Relaxed point defects in Hf5CN4 (R-3m)

Each is one defect in a periodic cell, named by the atoms that it adds and removes. Nearby atoms may have rearranged, and its site needn't be the most stable one. Unless it was free, the lattice is the bulk crystal's, which may come from another functional.

W in place of one Hf atom (C9Hf44N36W), relaxed in r2SCAN:
90
Lattice="4.8312 8.3678 0 -9.6623 0 0 0 -1.8595 13.1123" pbc="T T T"
Hf -6.438 0.001 0.003
Hf -3.224 0.001 0.003
Hf 0 5.577 0.021
N -8.055 0.928 1.311
N -4.831 0.934 1.315
N -1.608 0.928 1.311
N -6.441 3.721 1.315
N -3.221 3.721 1.315
N 0 3.717 1.311
N -4.831 6.506 1.314
N -1.616 6.505 1.311
N 1.616 6.505 1.311
Hf -6.441 1.855 2.59
Hf -3.222 1.855 2.59
Hf 0 1.869 2.586
Hf -4.831 4.647 2.601
Hf -1.603 4.653 2.593
Hf 1.603 4.653 2.593
Hf -3.212 7.439 2.591
Hf 0 7.435 2.592
Hf 3.212 7.439 2.591
N -6.441 0.007 3.876
N -3.222 0.007 3.876
N 0 0.001 3.879
N -4.831 2.793 3.879
N -1.617 2.788 3.875
N 1.617 2.788 3.875
N -3.228 5.573 3.876
N 0 5.579 3.902
N 3.228 5.573 3.876
Hf -8.06 0.924 5.276
Hf -4.831 0.927 5.259
Hf -1.602 0.924 5.276
Hf -6.444 3.72 5.266
Hf -3.218 3.72 5.266
Hf 0 3.687 5.288
Hf -4.831 6.517 5.275
Hf -1.636 6.524 5.284
Hf 1.636 6.524 5.284
C -8.063 -0.923 6.564
C -4.831 -0.927 6.569
C -1.599 -0.923 6.564
C -6.449 1.857 6.559
C -3.213 1.857 6.559
C 0 1.851 6.561
C -1.615 4.646 6.568
C 1.615 4.646 6.568
C -4.831 4.656 6.56
W 0 0.005 7.689
Hf -6.454 0.006 7.863
Hf -3.208 0.006 7.863
Hf -4.831 2.785 7.857
Hf -1.607 2.769 7.864
Hf 1.607 2.769 7.864
Hf -3.235 5.592 7.867
Hf 0 5.58 7.855
Hf 3.235 5.592 7.867
N -8.057 0.926 9.234
N -4.831 0.924 9.227
N -1.606 0.926 9.234
N -6.449 3.723 9.23
N -3.213 3.723 9.23
N 0 3.71 9.234
N -4.831 6.513 9.232
N -1.619 6.511 9.235
N 1.619 6.511 9.235
Hf -8.068 -0.925 10.501
Hf -4.831 -0.921 10.514
Hf -1.594 -0.925 10.501
Hf 0 1.846 10.501
Hf -6.422 1.866 10.52
Hf -3.24 1.866 10.52
Hf -4.831 4.628 10.524
Hf -1.613 4.647 10.522
Hf 1.613 4.647 10.522
N -6.451 -0.003 11.793
N -3.211 -0.003 11.793
N 0 0.002 11.791
N -4.831 2.79 11.811
N -1.602 2.785 11.794
N 1.602 2.785 11.794
N -3.222 5.587 11.793
N 0 5.574 11.798
N 3.222 5.587 11.793
Hf 0 -1.855 13.105
Hf -4.831 0.926 13.103
Hf -1.605 0.927 13.106
Hf 1.605 0.927 13.106
Hf -3.219 3.722 13.104
Hf 3.219 3.722 13.104
